Relaxed surfaces of SrTe2Tl2 (R-3m)

Miller indices refer to the conventional cell with roughly a = 4.7 Å, c = 28.9 Å. A slab's termination, or an adsorbate's site, needn't be the most stable one. Unless it was free, the lattice is the bulk crystal's, which may come from another functional.

A (0001) slab (2 Sr, 4 Te and 4 Tl atoms), relaxed in r2SCAN+rVV10:
10
Lattice="4.7215 0 0 -2.3608 4.089 0 0 0 32.0107" pbc="T T F"
Tl 0 0 7.664
Te 2.361 1.363 9.429
Sr 0 2.726 11.348
Te 0 0 13.274
Tl 2.361 1.363 14.992
Tl 0 2.726 17.018
Te 0 0 18.736
Sr 2.361 1.363 20.662
Te 0 2.726 22.581
Tl 0 0 24.347
